Relaxed structures from a DFT study of the aqueous cleavage of the Si-N bond of SiF-NH at a corner of the cage Si4(NH)6, whose other corners bear H (a cluster model of silicon nitride) by HF; 3 further explicit waters

They can include metastable forms and fragments. Learned potentials proposed many of the starting structures.

The reactants' complex (2 F, 16 H, 6 N, 3 O and 4 Si atoms, singlet), relaxed in B3LYP-D4 in a continuum of water:
31
pbc="F F F"
F 0.714 1.58 2.439
Si -0.304 0.89 1.408
N -1.937 1.139 1.891
Si -3.104 0.337 0.86
N -2.801 0.949 -0.744
Si -1.189 0.73 -1.351
N -0.808 -0.983 -1.272
Si -1.058 -1.708 0.307
N -2.675 -1.353 0.848
N 0.027 -0.83 1.383
N -0.112 1.46 -0.19
F 3.912 0.672 0.92
O 2.002 -1.089 -2.005
O 2.661 -1.333 0.613
O 2.698 1.557 -1.381
H -2.105 1.02 2.894
H -4.489 0.564 1.306
H -3.194 1.876 -0.926
H -1.008 1.271 -2.707
H -1.243 -1.537 -2.017
H -0.793 -3.155 0.288
H -3.399 -1.989 0.504
H 0.008 -1.247 2.321
H 0.861 1.535 -0.516
H 3.362 -0.225 0.815
H 1.035 -1.084 -1.803
H 2.262 -0.141 -1.968
H 1.735 -1.162 0.951
H 2.526 -1.372 -0.374
H 3.255 1.398 -0.59
H 3.162 2.23 -1.901

The products' complex (2 F, 16 H, 6 N, 3 O and 4 Si atoms, singlet), relaxed in B3LYP-D4 in a continuum of water:
31
pbc="F F F"
F -1.994 -2.74 -1.834
Si -1.11 -1.364 -1.638
N -1.39 -1.686 0.323
Si -1.325 -0.339 1.537
N -2.534 0.743 1.011
Si -2.191 1.447 -0.539
N -0.771 2.401 -0.292
Si 0.627 1.916 0.587
N 0.179 0.448 1.39
N 2.068 1.565 -0.315
N -1.939 0.147 -1.659
F -0.819 -1.324 -3.317
O 3.747 -0.099 1.231
O 2.132 -2.371 0.862
O 0.519 -1.552 -1.298
H -0.733 -2.438 0.566
H -1.572 -0.953 2.854
H -3.501 0.464 1.183
H -3.281 2.307 -1.036
H 2.628 2.371 -0.6
H 1.051 2.996 1.509
H 0.983 -0.118 1.67
H 2.715 -1.598 1.033
H -1.99 0.484 -2.624
H 1.561 -2.085 0.119
H -2.315 -2.126 0.401
H 3.737 0.234 2.141
H 1.963 0.939 -1.117
H -0.718 3.294 -0.782
H 3.188 0.546 0.718
H 1.086 -1.514 -2.082

An intermediate (2 F, 16 H, 6 N, 3 O and 4 Si atoms, singlet), relaxed in B3LYP-D4 in a continuum of water:
31
pbc="F F F"
F 1.563 2.957 -0.138
Si 1.276 1.359 0.378
N 2.554 0.684 -0.58
Si 2.241 -0.529 -1.779
N 1.815 -1.98 -0.927
Si 0.425 -1.87 0.071
N -0.921 -1.33 -0.853
Si -0.666 0.09 -1.778
N 0.793 -0.068 -2.661
N -0.369 1.383 -0.485
N 0.845 -0.466 1.119
F -2.476 1.204 1.093
O -1.343 -0.103 3.009
O -3.685 -0.946 0.249
O 1.348 1.798 1.978
H 3.172 1.416 -0.937
H 3.382 -0.694 -2.692
H 1.887 -2.838 -1.48
H 0.128 -3.066 0.871
H -3.284 -0.109 0.612
H -1.819 0.546 -2.564
H 0.923 0.613 -3.414
H -1.841 0.414 2.314
H 1.678 -0.686 1.677
H -1.865 -1.417 -0.444
H -1.188 1.325 0.203
H -1.827 -0.937 3.097
H -0.454 2.315 -0.909
H -3.919 -1.472 1.028
H 1.538 2.737 2.121
H 0.088 -0.33 1.822

An intermediate (2 F, 16 H, 6 N, 3 O and 4 Si atoms, singlet), relaxed in B3LYP-D4 in a continuum of water:
31
pbc="F F F"
F -0.079 0.511 3.24
Si -0.455 -0.275 1.776
N -0.765 -1.312 0.078
Si -1.223 -0.528 -1.477
N 0.034 0.611 -1.765
Si 0.288 1.768 -0.527
N -1.217 2.459 -0.086
Si -2.534 1.368 0.315
N -2.666 0.29 -1.039
N -2.046 0.406 1.673
N 0.842 0.735 0.908
F 2.898 -0.617 -0.037
O -0.037 -1.758 2.397
O 2.832 -0.103 -2.59
O 1.652 -2.831 -0.477
H 0.088 -1.893 -0.075
H -1.363 -1.514 -2.557
H 0.894 0.293 -2.238
H 1.363 2.735 -0.781
H -1.158 3.315 0.471
H -3.768 2.116 0.596
H -3.215 0.652 -1.823
H -2.316 0.841 2.558
H 1.254 1.345 1.626
H -1.488 -1.987 0.354
H 0.234 -1.732 3.327
H 1.661 0.138 0.561
H 3.309 0.723 -2.753
H 2.932 -0.276 -1.614
H 1.84 -3.456 0.238
H 2.208 -2.025 -0.277

An intermediate (2 F, 16 H, 6 N, 3 O and 4 Si atoms, singlet), relaxed in B3LYP-D4 in a continuum of water:
31
pbc="F F F"
F 2.889 -0.069 -0.191
Si 1.392 0.503 0.122
N 0.433 1.255 -1.131
Si -1.3 1.02 -1.128
N -1.622 -0.602 -1.652
Si -0.933 -1.833 -0.671
N -1.469 -1.636 0.949
Si -1.138 -0.084 1.649
N -1.808 1.098 0.545
N 0.593 0.155 1.638
N 0.818 -1.373 -0.591
F 2.066 1.963 0.664
O 1.329 0.213 -3.682
O -0.396 3.556 1.423
O 1.736 -2.289 2.685
H 0.676 2.246 -1.22
H -1.967 2.029 -1.964
H -1.629 -0.776 -2.659
H -1.095 -3.194 -1.202
H -1.381 -2.452 1.559
H -1.677 0.052 3.01
H -2.823 1.205 0.646
H 0.881 0.829 2.353
H 1.252 -1.433 -1.52
H 1.342 -2.034 -0.006
H 0.726 -0.526 -3.854
H 1.019 0.582 -2.821
H -0.953 2.79 1.159
H 0.511 3.252 1.253
H 1.193 -2.991 2.296
H 1.336 -1.455 2.341

An intermediate (2 F, 16 H, 6 N, 3 O and 4 Si atoms, singlet), relaxed in B3LYP-D4 in a continuum of water:
31
pbc="F F F"
F -2.21 1.694 1.439
Si -1.245 0.889 0.389
N -1.719 -0.6 -0.36
Si -0.562 -1.872 -0.581
N 0.937 -1.117 -1.107
Si 1.633 0.097 -0.051
N 1.884 -0.718 1.46
Si 0.487 -1.483 2.106
N -0.167 -2.58 0.957
N -0.734 -0.151 2.139
N 0.432 1.344 0.18
F -1.823 1.892 -0.856
O 0.527 -0.043 -3.714
O 1.263 2.73 2.583
O -1.986 1.14 -3.565
H -2.3 -0.447 -1.187
H -1.049 -2.868 -1.548
H 1.637 -1.825 -1.357
H 2.872 0.672 -0.597
H 2.519 -0.285 2.133
H 0.685 -2.057 3.446
H -0.808 -3.287 1.323
H -0.458 0.587 2.797
H 0.516 2.088 -0.518
H 1.212 0.629 -3.85
H 0.685 -0.385 -2.797
H 0.99 2.26 1.76
H 1.522 2.02 3.189
H -1.097 0.724 -3.652
H -2.003 1.448 -2.641
H -1.639 -0.494 2.482

An intermediate (2 F, 16 H, 6 N, 3 O and 4 Si atoms, singlet), relaxed in B3LYP-D4 in a continuum of water:
31
pbc="F F F"
F 2.351 -0.306 1.358
Si 0.699 0.114 1.133
N 1.042 1.114 -0.268
Si 0.304 0.749 -1.804
N 0.355 -0.995 -1.97
Si -0.5 -1.942 -0.783
N -2.121 -1.338 -0.723
Si -2.264 0.357 -0.484
N -1.376 1.175 -1.704
N -1.293 0.654 1.019
N 0.244 -1.573 0.775
F -1.249 -2.496 2.614
O 0.152 3.773 0.428
O 3.185 -1.54 -1.22
O 0.575 0.723 2.673
H 2.053 1.245 -0.363
H 0.997 1.431 -2.906
H 0.183 -1.314 -2.929
H -0.437 -3.385 -1.054
H 3.144 -1.168 -0.322
H -3.645 0.829 -0.313
H -1.614 2.157 -1.858
H 0.489 3.932 1.322
H 1.076 -2.158 0.907
H -2.834 -1.929 -0.291
H -1.732 0.205 1.832
H 0.49 2.877 0.193
H -1.283 1.656 1.246
H 2.278 -1.401 -1.57
H 1.396 0.674 3.184
H -0.666 -2.118 1.88

An intermediate (2 F, 16 H, 6 N, 3 O and 4 Si atoms, singlet), relaxed in B3LYP-D4 in a continuum of water:
31
pbc="F F F"
F 1.639 1.804 2.044
Si 1.139 1.083 0.588
N 0.325 -0.321 1.34
Si -1.231 -0.965 1.105
N -2.419 0.29 1.366
Si -2.22 1.693 0.402
N -2.196 1.237 -1.255
Si -1.163 -0.067 -1.699
N -1.399 -1.375 -0.601
N 0.497 0.481 -1.334
N -0.533 2.248 0.746
F 1.759 2.425 -0.286
O 0.646 -3.371 -1.188
O 2.986 -2.429 -0.008
O 2.605 0.194 0.332
H 1.016 -1.009 1.642
H -1.496 -2.146 1.946
H -2.671 0.466 2.341
H -3.165 2.78 0.698
H -0.309 3.08 0.189
H -1.32 -0.435 -3.115
H -2.246 -1.914 -0.81
H 1.181 -0.256 -1.534
H -0.464 2.562 1.721
H -2.435 1.944 -1.952
H 3.113 -2.808 0.874
H 1.464 -3.035 -0.755
H 0.758 1.263 -1.944
H 2.851 -1.454 0.145
H -0.04 -2.699 -0.978
H 3.328 0.734 -0.016
